Relaxed surfaces of Co3B (I4/mcm)

Miller indices refer to the conventional cell with roughly a = 4.9 Å, c = 24.5 Å. A slab's termination, or an adsorbate's site, needn't be the most stable one. Unless it was free, the lattice is the bulk crystal's, which may come from another functional.

A (001) slab (8 B and 24 Co atoms, net moment 31.7 μB), relaxed in RPBE with the first 16 atoms held:
32
Lattice="4.9421 0 0 0 4.9421 0 0 0 24.7136" pbc="T T F"
Co 4.501 2.226 5.675
Co 2.912 4.697 5.675
Co 2.044 2.373 5.904
Co 0.428 4.844 5.904
Co 3.371 0.977 7.622
Co 4.042 3.448 7.622
Co 0.832 1.634 7.755
Co 1.639 4.105 7.755
B 4.928 0.01 8.839
B 2.486 2.481 8.839
Co 1.636 0.835 9.881
Co 4.108 1.636 9.881
Co 0.835 3.306 9.881
Co 3.306 4.108 9.881
B 0 0 10.943
B 2.471 2.471 10.943
Co 3.314 0.84 12.051
Co 0.844 1.625 12.054
Co 4.099 3.311 12.051
Co 1.627 4.096 12.054
B 2.471 2.468 13.135
B 0 4.939 13.135
Co 1.633 0.835 14.226
Co 4.104 1.629 14.227
Co 0.838 3.306 14.226
Co 3.31 4.1 14.227
B 2.471 2.467 15.371
B 0 4.938 15.371
Co 3.322 0.847 16.359
Co 0.851 1.616 16.358
Co 4.091 3.318 16.359
Co 1.62 4.087 16.358

A (001) slab with N added as an adsorbate (16 B, 48 Co and 1 N atoms, net moment 61 μB), relaxed in RPBE with the first 32 atoms held:
65
Lattice="4.9421 4.9421 0 -4.9421 4.9421 0 0 0 24.7136" pbc="T T F"
Co -0.441 2.226 5.675
Co -2.03 4.697 5.675
Co 2.912 4.697 5.675
Co -0.441 7.168 5.675
Co 2.044 2.373 5.904
Co -4.515 4.844 5.904
Co 0.428 4.844 5.904
Co 2.044 7.316 5.904
Co -0.9 3.448 7.622
Co -1.571 5.919 7.622
Co 3.371 5.919 7.622
Co -0.9 8.39 7.622
Co 0.832 1.634 7.755
Co -3.303 4.105 7.755
Co 1.639 4.105 7.755
Co 0.832 6.576 7.755
B -2.457 2.481 8.839
B -0.015 4.952 8.839
B 4.928 4.952 8.839
B -2.457 7.423 8.839
Co -0.835 1.636 9.881
Co 0.835 3.306 9.881
Co -1.636 4.108 9.881
Co 3.306 4.108 9.881
Co -3.306 5.777 9.881
Co 1.636 5.777 9.881
Co -0.835 6.579 9.881
Co 0.835 8.248 9.881
B 0 0 10.943
B -2.471 2.471 10.943
B 2.471 2.471 10.943
B 0 4.942 10.943
Co 3.311 5.784 12.049
Co 0.846 1.623 12.058
Co -0.842 3.31 12.052
Co -3.312 4.092 12.054
Co 1.625 4.1 12.053
Co -1.624 5.78 12.051
Co 0.841 6.569 12.052
Co -0.847 8.257 12.051
B -2.464 7.41 13.132
B 0 9.875 13.132
B -2.466 2.466 13.157
B 0.002 4.933 13.157
Co -0.823 1.604 14.225
Co 0.862 3.289 14.224
Co -1.631 4.098 14.226
Co 3.313 4.096 14.239
Co -3.309 5.776 14.24
Co 1.636 5.773 14.19
Co -0.839 6.582 14.226
Co 0.826 8.247 14.225
B 0.047 4.939 15.328
B 2.47 7.361 15.329
B 2.479 2.485 15.423
B 4.923 4.93 15.423
Co -0.846 3.312 16.332
Co -3.296 4.052 16.33
Co -1.586 5.763 16.33
Co 0.88 1.587 16.395
Co -0.784 8.192 16.353
Co 1.537 4.009 16.462
Co 3.4 5.872 16.463
Co 0.986 6.423 16.473
N 2.061 5.348 17.459

A (001) slab with O added as an adsorbate (16 B, 48 Co and 1 O atoms, net moment 62.3 μB), relaxed in RPBE with the first 32 atoms held:
65
Lattice="4.9421 4.9421 0 -4.9421 4.9421 0 0 0 24.7136" pbc="T T F"
Co -0.441 2.226 5.675
Co -2.03 4.697 5.675
Co 2.912 4.697 5.675
Co -0.441 7.168 5.675
Co 2.044 2.373 5.904
Co -4.515 4.844 5.904
Co 0.428 4.844 5.904
Co 2.044 7.316 5.904
Co -0.9 3.448 7.622
Co -1.571 5.919 7.622
Co 3.371 5.919 7.622
Co -0.9 8.39 7.622
Co 0.832 1.634 7.755
Co -3.303 4.105 7.755
Co 1.639 4.105 7.755
Co 0.832 6.576 7.755
B -2.457 2.481 8.839
B -0.015 4.952 8.839
B 4.928 4.952 8.839
B -2.457 7.423 8.839
Co -0.835 1.636 9.881
Co 0.835 3.306 9.881
Co -1.636 4.108 9.881
Co 3.306 4.108 9.881
Co -3.306 5.777 9.881
Co 1.636 5.777 9.881
Co -0.835 6.579 9.881
Co 0.835 8.248 9.881
B 0 0 10.943
B -2.471 2.471 10.943
B 2.471 2.471 10.943
B 0 4.942 10.943
Co 0.845 6.566 12.05
Co 0.842 1.627 12.056
Co -0.844 3.312 12.055
Co -3.319 4.098 12.054
Co 1.629 4.093 12.056
Co -1.63 5.786 12.05
Co 3.317 5.781 12.052
Co -0.842 8.252 12.05
B 0 4.944 13.134
B 2.466 7.41 13.134
B 2.468 2.472 13.158
B 4.938 4.943 13.159
Co -0.859 1.637 14.232
Co 0.828 3.326 14.232
Co -1.633 4.1 14.234
Co 3.307 4.101 14.208
Co -3.306 5.773 14.219
Co 1.633 5.777 14.227
Co -0.827 6.572 14.224
Co 0.836 8.236 14.223
B 2.473 2.502 15.325
B 4.907 4.935 15.325
B 0.021 4.939 15.402
B 2.47 7.388 15.402
Co 0.854 1.612 16.326
Co -3.34 4.108 16.323
Co -1.641 5.806 16.323
Co 0.782 6.626 16.323
Co -0.855 3.321 16.368
Co 1.553 4.024 16.449
Co 3.384 5.856 16.45
Co -0.956 8.366 16.467
O 2.915 4.494 17.595
